Relaxed structures: BeAg2SiTe4

In BeAg2SiTe4, a fraction x of the Si atoms was replaced by Ge. Every composition used one cell of 16 atoms with 2 of these sites, and the atoms and the lattice relaxed.

BeAg2SiTe4 (Fmm2), relaxed in PBEsol (VASP):
{"group": "Fmm2", "cell": {"a": 8.269, "b": 8.273, "c": 12.824}, "sites": [["Ag", "8b", 0.25, 0.25, 0.25], ["Be", "4a", 0, 0, 0], ["Si", "4a", 0, 0, 0.5], ["Te", "8c", 0, 0.2444, 0.1128], ["Te", "8d", 0.2442, 0, 0.8872]]}

BeAg2SiTe4 (Fmm2), relaxed in BEEF-vdW (VASP):
{"group": "Fmm2", "cell": {"a": 8.372, "b": 8.374, "c": 13.429}, "sites": [["Ag", "8b", 0.25, 0.25, 0.25], ["Be", "4a", 0, 0, 0], ["Si", "4a", 0, 0, 0.5], ["Te", "8c", 0, 0.2454, 0.1094], ["Te", "8d", 0.2452, 0, 0.8906]]}

Be2Ag4SiGeTe8 (Amm2), relaxed in BEEF-vdW (VASP):
{"group": "Amm2", "cell": {"a": 8.442, "b": 8.442, "c": 13.409}, "sites": [["Ag", "8f", 0.2535, 0.2486, 0.25], ["Be", "2a", 0, 0, 0.997], ["Be", "2b", 0.5, 0, 0.5026], ["Ge", "2a", 0, 0, 0.5], ["Si", "2b", 0.5, 0, 0.0004], ["Te", "4c", 0.2447, 0, 0.1088], ["Te", "4c", 0.2655, 0, 0.6135], ["Te", "4d", 0, 0.2357, 0.8853], ["Te", "4e", 0.5, 0.2442, 0.3923]]}

BeAg2GeTe4 (Fmm2), relaxed in PBEsol (VASP):
{"group": "Fmm2", "cell": {"a": 8.366, "b": 8.387, "c": 12.787}, "sites": [["Ag", "8b", 0.25, 0.25, 0.2501], ["Be", "4a", 0, 0, 0], ["Ge", "4a", 0, 0, 0.5], ["Te", "8c", 0, 0.2351, 0.1158], ["Te", "8d", 0.2351, 0, 0.884]]}

BeAg2GeTe4 (Fmm2), relaxed in BEEF-vdW (VASP):
{"group": "Fmm2", "cell": {"a": 8.507, "b": 8.524, "c": 13.372}, "sites": [["Ag", "8b", 0.25, 0.25, 0.2501], ["Be", "4a", 0, 0, 0], ["Ge", "4a", 0, 0, 0.5], ["Te", "8c", 0, 0.2338, 0.113], ["Te", "8d", 0.2338, 0, 0.8869]]}
